Relaxed crystal structures

Co2SiO4 (Pnma), relaxed in r2SCAN+U:
{"group": "Pnma", "cell": {"a": 10.266, "b": 6.027, "c": 4.799}, "sites": [["Co", "4a", 0, 0, 0], ["Co", "4c", 0.2793, 0.25, 0.99], ["Si", "4c", 0.0961, 0.25, 0.4274], ["O", "4c", 0.0921, 0.25, 0.7652], ["O", "4c", 0.4493, 0.25, 0.216], ["O", "8d", 0.165, 0.0342, 0.2806]]}

Ca2CoGaO5 (P1), relaxed in r2SCAN+U:
{"group": "P1", "cell": {"a": 5.258, "b": 5.534, "c": 8.351, "alpha": 108.85, "beta": 107.99, "gamma": 91.06}, "sites": [["Ca", "1a", 0, 0, 0], ["Ca", "1a", 0.2151, 0.275, 0.433], ["Ca", "1a", 0.5022, 0.5584, 0.0001], ["Ca", "1a", 0.72, 0.7188, 0.4344], ["Co", "1a", 0.0985, 0.6386, 0.2178], ["Co", "1a", 0.5975, 0.1388, 0.2177], ["Ga", "1a", 0.3944, 0.958, 0.7193], ["Ga", "1a", 0.8941, 0.3185, 0.7142], ["O", "1a", 0.2072, 0.7079, 0.5097], ["O", "1a", 0.251, 0.2671, 0.7168], ["O", "1a", 0.3329, 0.3913, 0.1901], ["O", "1a", 0.3629, 0.9053, 0.2426], ["O", "1a", 0.4286, 0.9333, 0.9375], ["O", "1a", 0.7093, 0.342, 0.4962], ["O", "1a", 0.75, 0.0068, 0.7164], ["O", "1a", 0.8362, 0.3636, 0.1916], ["O", "1a", 0.8674, 0.8924, 0.2441], ["O", "1a", 0.915, 0.5658, 0.9232]]}

Ca2CoFeO5 (Pnma), relaxed in r2SCAN+U:
{"group": "Pnma", "cell": {"a": 5.352, "b": 14.845, "c": 5.562}, "sites": [["Ca", "8d", 0.0241, 0.1083, 0.4755], ["Co", "4a", 0, 0, 0], ["Fe", "4c", 0.0536, 0.25, 0.9355], ["O", "4c", 0.4066, 0.25, 0.8784], ["O", "8d", 0.0304, 0.641, 0.9267], ["O", "8d", 0.2422, 0.5173, 0.2782]]}

CoFeO(AsO4) (C2/c), relaxed in r2SCAN+U:
{"group": "C2/c", "cell": {"a": 7.853, "b": 7.805, "c": 7.432, "beta": 123.51}, "sites": [["Co", "4a", 0, 0, 0], ["Fe", "4c", 0.25, 0.25, 0], ["As", "4e", 0, 0.369, 0.25], ["O", "4e", 0, 0.849, 0.25], ["O", "8f", 0.0826, 0.2385, 0.1334], ["O", "8f", 0.3014, -0.0063, 0.0757]]}

CoMnO(AsO4) (C2/c), relaxed in r2SCAN+U:
{"group": "C2/c", "cell": {"a": 7.641, "b": 8.09, "c": 7.299, "beta": 123.71}, "sites": [["Co", "4a", 0, 0, 0], ["Mn", "4c", 0.25, 0.25, 0], ["As", "4e", 0, 0.3633, 0.25], ["O", "4e", 0, 0.8465, 0.25], ["O", "8f", 0.0902, 0.2328, 0.1389], ["O", "8f", 0.3004, -0.0152, 0.0679]]}

CoCrO(AsO4) (C2/c), relaxed in r2SCAN+U:
{"group": "C2/c", "cell": {"a": 7.798, "b": 7.773, "c": 7.236, "beta": 122.22}, "sites": [["Co", "4a", 0, 0, 0], ["Cr", "4c", 0.25, 0.25, 0], ["As", "4e", 0, 0.3759, 0.25], ["O", "4e", 0, 0.8534, 0.25], ["O", "8f", 0.0884, 0.2402, 0.1386], ["O", "8f", 0.3035, -0.001, 0.071]]}

CoCrO(AsO4) (C2/c), relaxed in HSE06:
{"group": "C2/c", "cell": {"a": 7.778, "b": 7.751, "c": 7.262, "beta": 122.36}, "sites": [["Co", "4a", 0, 0, 0], ["Cr", "4c", 0.25, 0.25, 0], ["As", "4e", 0, 0.3763, 0.25], ["O", "4e", 0, 0.852, 0.25], ["O", "8f", 0.0847, 0.2426, 0.1344], ["O", "8f", 0.3031, 0.0004, 0.075]]}

CoVO(AsO4) (C2/c), relaxed in HSE06:
{"group": "C2/c", "cell": {"a": 7.742, "b": 7.879, "c": 7.356, "beta": 122.7}, "sites": [["Co", "4a", 0, 0, 0], ["V", "4c", 0.25, 0.25, 0], ["As", "4e", 0, 0.3717, 0.25], ["O", "4e", 0, 0.8502, 0.25], ["O", "8f", 0.0847, 0.24, 0.1349], ["O", "8f", 0.3018, -0.0061, 0.0762]]}

CoCrVO5 (C2/c), relaxed in HSE06:
{"group": "C2/c", "cell": {"a": 7.799, "b": 7.763, "c": 7.38, "beta": 122.38}, "sites": [["Co", "4a", 0, 0, 0], ["Cr", "4c", 0.25, 0.25, 0], ["V", "4e", 0, 0.3743, 0.25], ["O", "4e", 0, 0.856, 0.25], ["O", "8f", 0.0824, 0.2442, 0.1268], ["O", "8f", 0.3056, 0.0045, 0.0829]]}

Na2CoO3 (Cmc21), relaxed in HSE06:
{"group": "Cmc2_1", "cell": {"a": 10.649, "b": 6.224, "c": 5.149}, "sites": [["Na", "8b", 0.1627, 0.3312, 0], ["Co", "4a", 0, 0.1619, 0.5281], ["O", "8b", 0.1366, 0.3029, 0.4593], ["O", "4a", 0, 0.1025, 0.8754]]}

CoAlO(AsO4) (C2/c), relaxed in HSE06:
{"group": "C2/c", "cell": {"a": 7.633, "b": 7.655, "c": 7.142, "beta": 122.97}, "sites": [["Co", "4a", 0, 0, 0], ["Al", "4c", 0.25, 0.25, 0], ["As", "4e", 0, 0.3768, 0.25], ["O", "4e", 0, 0.8368, 0.25], ["O", "8f", 0.0967, 0.2424, 0.1431], ["O", "8f", 0.3025, 0.0044, 0.0657]]}

CoFeVO5 (C2/c), relaxed in r2SCAN+U:
{"group": "C2/c", "cell": {"a": 7.856, "b": 7.842, "c": 7.553, "beta": 123.6}, "sites": [["Co", "4a", 0, 0, 0], ["Fe", "4c", 0.25, 0.25, 0], ["V", "4e", 0, 0.3683, 0.25], ["O", "4e", 0, 0.8486, 0.25], ["O", "8f", 0.0768, 0.2402, 0.1239], ["O", "8f", 0.2997, -0.0022, 0.0821]]}
